Relaxed surfaces of Ta11Al4 (P42/mnm)

Miller indices refer to the conventional cell with roughly a = 10.0 Å, c = 5.2 Å. A slab's termination, or an adsorbate's site, needn't be the most stable one. Unless it was free, the lattice is the bulk crystal's, which may come from another functional.

A (001) slab with F added as an adsorbate (16 Al, 1 F and 44 Ta atoms), relaxed in r2SCAN with the first 32 atoms held:
61
Lattice="10.0202 0 0 0 10.0202 0 0 0 25.2555" pbc="T T F"
Ta 6.465 3.555 6.425
Ta 3.555 6.465 6.425
Ta 0 0 7.379
Al 7.334 0.737 7.414
Al 9.283 2.687 7.414
Al 0.737 7.334 7.414
Al 2.687 9.283 7.414
Ta 4.677 1.33 7.636
Ta 1.33 4.677 7.636
Ta 8.69 5.343 7.636
Ta 5.343 8.69 7.636
Ta 4.033 4.033 7.823
Ta 5.987 5.987 7.823
Ta 1.806 1.806 8.556
Ta 8.214 8.214 8.556
Ta 6.852 3.168 8.891
Ta 3.168 6.852 8.891
Ta 9.011 1.009 9.836
Ta 1.009 9.011 9.836
Ta 6.297 0.295 10.021
Ta 9.725 3.723 10.021
Ta 0.295 6.297 10.021
Ta 3.723 9.725 10.021
Al 4.367 2.373 10.161
Al 2.373 4.367 10.161
Al 7.648 5.654 10.161
Al 5.654 7.648 10.161
Ta 5.01 5.01 10.396
Ta 1.823 1.823 11.25
Ta 8.197 8.197 11.25
Ta 6.833 3.187 11.506
Ta 3.187 6.833 11.506
Ta 0.002 0.001 12.364
Al 7.384 0.642 12.597
Al 9.376 2.639 12.591
Al 0.642 7.383 12.597
Al 2.639 9.376 12.591
Ta 4.717 1.286 12.735
Ta 1.286 4.717 12.735
Ta 8.732 5.309 12.737
Ta 5.309 8.732 12.736
Ta 3.996 3.996 12.911
Ta 6.025 6.024 12.917
Ta 8.157 8.157 13.835
Ta 1.842 1.842 13.865
Ta 6.821 3.191 14.201
Ta 3.191 6.82 14.201
Ta 9.05 0.971 14.926
Ta 0.97 9.05 14.925
Ta 6.365 0.31 15.133
Ta 9.686 3.682 15.116
Ta 0.311 6.366 15.134
Ta 3.681 9.686 15.117
Al 4.278 2.317 15.336
Al 2.318 4.278 15.336
Al 7.686 5.749 15.326
Al 5.749 7.686 15.325
Ta 5.004 5.004 15.365
Ta 1.467 1.467 16.336
Ta 8.573 8.574 16.467
F 8.619 8.623 18.353

A (001) slab with F added as an adsorbate (16 Al, 1 F and 44 Ta atoms), relaxed in r2SCAN with the first 32 atoms held:
61
Lattice="10.0202 0 0 0 10.0202 0 0 0 25.2555" pbc="T T F"
Ta 6.465 3.555 6.425
Ta 3.555 6.465 6.425
Ta 0 0 7.379
Al 7.334 0.737 7.414
Al 9.283 2.687 7.414
Al 0.737 7.334 7.414
Al 2.687 9.283 7.414
Ta 4.677 1.33 7.636
Ta 1.33 4.677 7.636
Ta 8.69 5.343 7.636
Ta 5.343 8.69 7.636
Ta 4.033 4.033 7.823
Ta 5.987 5.987 7.823
Ta 1.806 1.806 8.556
Ta 8.214 8.214 8.556
Ta 6.852 3.168 8.891
Ta 3.168 6.852 8.891
Ta 9.011 1.009 9.836
Ta 1.009 9.011 9.836
Ta 6.297 0.295 10.021
Ta 9.725 3.723 10.021
Ta 0.295 6.297 10.021
Ta 3.723 9.725 10.021
Al 4.367 2.373 10.161
Al 2.373 4.367 10.161
Al 7.648 5.654 10.161
Al 5.654 7.648 10.161
Ta 5.01 5.01 10.396
Ta 1.823 1.823 11.25
Ta 8.197 8.197 11.25
Ta 6.833 3.187 11.506
Ta 3.187 6.833 11.506
Ta 0.001 10.014 12.382
Al 7.383 0.638 12.591
Al 9.375 2.63 12.588
Al 0.652 7.38 12.609
Al 2.631 9.375 12.599
Ta 4.709 1.287 12.727
Ta 1.285 4.704 12.721
Ta 8.737 5.306 12.732
Ta 5.301 8.737 12.734
Ta 4.001 4.001 12.909
Ta 6.022 6.025 12.916
Ta 1.842 1.845 13.856
Ta 8.189 8.171 13.882
Ta 6.807 3.211 14.189
Ta 3.204 6.817 14.188
Ta 9.033 0.982 14.951
Ta 0.998 9.084 14.977
Ta 6.323 0.351 15.115
Ta 9.673 3.673 15.113
Ta 0.323 6.301 15.113
Ta 3.668 9.702 15.111
Al 4.262 2.336 15.342
Al 2.312 4.281 15.325
Al 7.671 5.734 15.319
Ta 4.995 5.018 15.369
Al 5.733 7.71 15.363
Ta 1.475 1.514 16.334
Ta 8.398 8.619 16.353
F 0.303 7.774 16.767

A (001) slab (16 Al and 44 Ta atoms), relaxed in r2SCAN with the first 32 atoms held:
60
Lattice="10.0202 0 0 0 10.0202 0 0 0 25.2555" pbc="T T F"
Ta 6.465 3.555 6.425
Ta 3.555 6.465 6.425
Ta 0 0 7.379
Al 7.334 0.737 7.414
Al 9.283 2.687 7.414
Al 0.737 7.334 7.414
Al 2.687 9.283 7.414
Ta 4.677 1.33 7.636
Ta 1.33 4.677 7.636
Ta 8.69 5.343 7.636
Ta 5.343 8.69 7.636
Ta 4.033 4.033 7.823
Ta 5.987 5.987 7.823
Ta 1.806 1.806 8.556
Ta 8.214 8.214 8.556
Ta 6.852 3.168 8.891
Ta 3.168 6.852 8.891
Ta 9.011 1.009 9.836
Ta 1.009 9.011 9.836
Ta 6.297 0.295 10.021
Ta 9.725 3.723 10.021
Ta 0.295 6.297 10.021
Ta 3.723 9.725 10.021
Al 4.367 2.373 10.161
Al 2.373 4.367 10.161
Al 7.648 5.654 10.161
Al 5.654 7.648 10.161
Ta 5.01 5.01 10.396
Ta 1.823 1.823 11.25
Ta 8.197 8.197 11.25
Ta 6.833 3.187 11.506
Ta 3.187 6.833 11.506
Ta 0 0 12.357
Al 7.383 0.643 12.594
Al 9.377 2.637 12.594
Al 0.643 7.383 12.594
Al 2.637 9.376 12.594
Ta 4.715 1.286 12.734
Ta 1.286 4.714 12.734
Ta 8.734 5.306 12.734
Ta 5.306 8.734 12.734
Ta 3.999 3.999 12.917
Ta 6.02 6.02 12.917
Ta 1.841 1.841 13.865
Ta 8.178 8.178 13.864
Ta 6.817 3.203 14.198
Ta 3.202 6.817 14.198
Ta 9.044 0.975 14.932
Ta 0.974 9.044 14.932
Ta 6.34 0.332 15.12
Ta 9.686 3.68 15.12
Ta 0.333 6.34 15.121
Ta 3.679 9.686 15.121
Al 4.273 2.323 15.343
Al 2.323 4.272 15.343
Al 7.696 5.747 15.343
Al 5.747 7.696 15.343
Ta 5.009 5.009 15.371
Ta 1.456 1.456 16.332
Ta 8.562 8.563 16.331

A (100) slab (8 Al and 22 Ta atoms), relaxed in r2SCAN:
30
Lattice="5.1713 0 0 0 10.0202 0 0 0 24.6713" pbc="T T F"
Al 2.586 4.362 7.504
Ta 1.325 1.939 8.215
Ta 3.847 1.939 8.215
Ta 0 4.539 8.57
Ta 2.586 9.123 8.889
Al 0 7.335 9.064
Ta 2.586 6.32 9.521
Ta 0 9.955 9.681
Ta 2.586 3.751 10.197
Al 0 2.604 10.559
Ta 2.586 0.993 10.884
Ta 0 5.326 11.097
Ta 1.287 8.171 11.623
Ta 3.885 8.171 11.623
Al 2.586 5.634 12.26
Al 0 0.624 12.411
Ta 1.299 3.161 13.048
Ta 3.872 3.161 13.048
Ta 2.586 0.316 13.574
Ta 0 6.003 13.787
Al 2.586 7.614 14.112
Ta 0 8.761 14.474
Ta 2.586 4.945 14.99
Ta 0 1.31 15.151
Al 2.586 2.325 15.607
Ta 0 4.113 15.782
Ta 2.586 9.549 16.101
Ta 1.261 6.949 16.456
Ta 3.91 6.949 16.456
Al 0 9.372 17.167

A (100) slab with F added as an adsorbate (16 Al, 1 F and 44 Ta atoms), relaxed in r2SCAN with the first 30 atoms held:
61
Lattice="-10.3425 0 0 -5.1713 -10.0202 0 0 0 24.6713" pbc="T T F"
Al -12.928 -5.658 6.254
Al -7.757 -5.658 6.254
Ta -14.189 -8.081 6.965
Ta -11.667 -8.081 6.965
Ta -9.018 -8.081 6.965
Ta -6.496 -8.081 6.965
Ta -10.343 -5.481 7.32
Ta -5.171 -5.481 7.32
Ta -7.757 -0.897 7.639
Ta -2.586 -0.897 7.639
Al -10.343 -2.686 7.814
Al -5.171 -2.686 7.814
Ta -7.757 -3.7 8.271
Ta -2.586 -3.7 8.271
Ta -10.343 -0.065 8.431
Ta -5.171 -0.065 8.431
Ta -12.928 -6.269 8.947
Ta -7.757 -6.269 8.947
Al -10.343 -7.416 9.309
Al -5.171 -7.416 9.309
Ta -12.928 -9.027 9.634
Ta -7.757 -9.027 9.634
Ta -10.343 -4.694 9.847
Ta -5.171 -4.694 9.847
Ta -9.056 -1.85 10.373
Ta -6.458 -1.85 10.373
Ta -3.885 -1.85 10.373
Ta -1.287 -1.85 10.373
Al -7.757 -4.386 11.01
Al -2.586 -4.386 11.01
Al -10.343 -9.405 11.168
Al -5.171 -9.395 11.156
Ta -11.643 -6.865 11.795
Ta -9.042 -6.865 11.795
Ta -6.472 -6.861 11.799
Ta -3.871 -6.861 11.799
Ta -12.93 -9.702 12.328
Ta -7.755 -9.702 12.328
Ta -10.343 -4.004 12.531
Ta -5.171 -4.028 12.563
Al -7.756 -2.402 12.867
Al -2.587 -2.402 12.867
Ta -5.171 -1.279 13.239
Ta -10.343 -1.249 13.219
Ta -12.91 -5.07 13.716
Ta -7.775 -5.07 13.716
Ta -10.343 -8.728 13.906
Ta -5.171 -8.699 13.889
Al -12.925 -7.692 14.353
Al -7.76 -7.692 14.353
Ta -10.343 -5.911 14.53
Ta -5.171 -5.931 14.575
Ta -7.743 -0.469 14.862
Ta -2.6 -0.469 14.862
Ta -6.477 -3.115 15.224
Ta -3.866 -3.115 15.224
Ta -11.606 -3.034 15.191
Ta -9.08 -3.034 15.191
Al -5.171 -0.695 15.917
Al -10.343 -0.629 15.917
F -5.171 -4.543 16.34

A (100) slab with F added as an adsorbate (16 Al, 1 F and 44 Ta atoms), relaxed in r2SCAN with the first 30 atoms held:
61
Lattice="-10.3425 0 0 -5.1713 -10.0202 0 0 0 24.6713" pbc="T T F"
Al -12.928 -5.658 6.254
Al -7.757 -5.658 6.254
Ta -14.189 -8.081 6.965
Ta -11.667 -8.081 6.965
Ta -9.018 -8.081 6.965
Ta -6.496 -8.081 6.965
Ta -10.343 -5.481 7.32
Ta -5.171 -5.481 7.32
Ta -7.757 -0.897 7.639
Ta -2.586 -0.897 7.639
Al -10.343 -2.686 7.814
Al -5.171 -2.686 7.814
Ta -7.757 -3.7 8.271
Ta -2.586 -3.7 8.271
Ta -10.343 -0.065 8.431
Ta -5.171 -0.065 8.431
Ta -12.928 -6.269 8.947
Ta -7.757 -6.269 8.947
Al -10.343 -7.416 9.309
Al -5.171 -7.416 9.309
Ta -12.928 -9.027 9.634
Ta -7.757 -9.027 9.634
Ta -10.343 -4.694 9.847
Ta -5.171 -4.694 9.847
Ta -9.056 -1.85 10.373
Ta -6.458 -1.85 10.373
Ta -3.885 -1.85 10.373
Ta -1.287 -1.85 10.373
Al -7.757 -4.386 11.01
Al -2.586 -4.386 11.01
Al -10.343 -9.398 11.147
Al -5.171 -9.4 11.163
Ta -11.649 -6.862 11.79
Ta -9.036 -6.862 11.79
Ta -6.464 -6.846 11.8
Ta -3.878 -6.846 11.8
Ta -12.934 -9.703 12.325
Ta -7.751 -9.703 12.325
Ta -5.171 -4.002 12.528
Ta -10.343 -4.045 12.573
Al -7.764 -2.403 12.872
Al -2.579 -2.403 12.872
Ta -10.343 -1.272 13.226
Ta -5.171 -1.253 13.214
Ta -12.95 -5.057 13.738
Ta -7.735 -5.057 13.738
Ta -10.343 -8.734 13.882
Ta -5.171 -8.724 13.889
Al -12.93 -7.688 14.34
Al -7.755 -7.688 14.34
Ta -10.342 -6.079 14.447
Ta -5.171 -5.904 14.535
Ta -7.782 -0.471 14.867
Ta -2.561 -0.47 14.867
Ta -6.429 -3.035 15.189
Ta -3.913 -3.035 15.189
Ta -11.639 -3.095 15.254
Ta -9.046 -3.095 15.254
Al -10.343 -0.621 15.896
Al -5.171 -0.645 15.924
F -10.343 -3.951 16.702

A (100) slab with F added as an adsorbate (16 Al, 1 F and 44 Ta atoms), relaxed in r2SCAN with the first 30 atoms held:
61
Lattice="-10.3425 0 0 -5.1713 -10.0202 0 0 0 24.6713" pbc="T T F"
Al -12.928 -5.658 6.254
Al -7.757 -5.658 6.254
Ta -14.189 -8.081 6.965
Ta -11.667 -8.081 6.965
Ta -9.018 -8.081 6.965
Ta -6.496 -8.081 6.965
Ta -10.343 -5.481 7.32
Ta -5.171 -5.481 7.32
Ta -7.757 -0.897 7.639
Ta -2.586 -0.897 7.639
Al -10.343 -2.686 7.814
Al -5.171 -2.686 7.814
Ta -7.757 -3.7 8.271
Ta -2.586 -3.7 8.271
Ta -10.343 -0.065 8.431
Ta -5.171 -0.065 8.431
Ta -12.928 -6.269 8.947
Ta -7.757 -6.269 8.947
Al -10.343 -7.416 9.309
Al -5.171 -7.416 9.309
Ta -12.928 -9.027 9.634
Ta -7.757 -9.027 9.634
Ta -10.343 -4.694 9.847
Ta -5.171 -4.694 9.847
Ta -9.056 -1.85 10.373
Ta -6.458 -1.85 10.373
Ta -3.885 -1.85 10.373
Ta -1.287 -1.85 10.373
Al -7.757 -4.386 11.01
Al -2.586 -4.386 11.01
Al -10.343 -9.403 11.157
Al -5.171 -9.391 11.161
Ta -11.648 -6.869 11.796
Ta -9.037 -6.869 11.796
Ta -6.466 -6.846 11.811
Ta -3.876 -6.846 11.811
Ta -12.932 -9.713 12.322
Ta -7.753 -9.713 12.322
Ta -10.343 -4.021 12.531
Ta -5.171 -4.013 12.556
Al -7.754 -2.421 12.859
Al -2.589 -2.421 12.859
Ta -10.343 -1.27 13.205
Ta -5.171 -1.271 13.215
Ta -12.935 -5.085 13.731
Ta -7.75 -5.085 13.731
Ta -10.343 -8.71 13.881
Ta -5.171 -8.706 13.89
Al -12.917 -7.709 14.356
Al -7.768 -7.709 14.356
Ta -10.343 -5.898 14.565
Ta -7.756 -0.491 14.835
Ta -2.587 -0.491 14.835
Ta -5.171 -5.961 14.862
Ta -11.595 -3.102 15.186
Ta -9.091 -3.102 15.186
Ta -6.435 -3.096 15.193
Ta -3.907 -3.096 15.193
Al -10.343 -0.656 15.894
Al -5.171 -0.673 15.91
F -5.171 -6.387 16.693
